Relaxed crystal structures

Be2Si2AsP3 (C2), relaxed in r2SCAN:
{"group": "C2", "cell": {"a": 11.519, "b": 5.168, "c": 5.174, "beta": 116.53}, "sites": [["Be", "4c", 0.128, 0, 0.8702], ["Si", "4c", 0.1268, 0.4867, 0.3824], ["As", "2a", 0, 0.761, 0], ["P", "2b", 0, 0.2283, 0.5], ["P", "4c", 0.25, 0.2424, 0.2379]]}
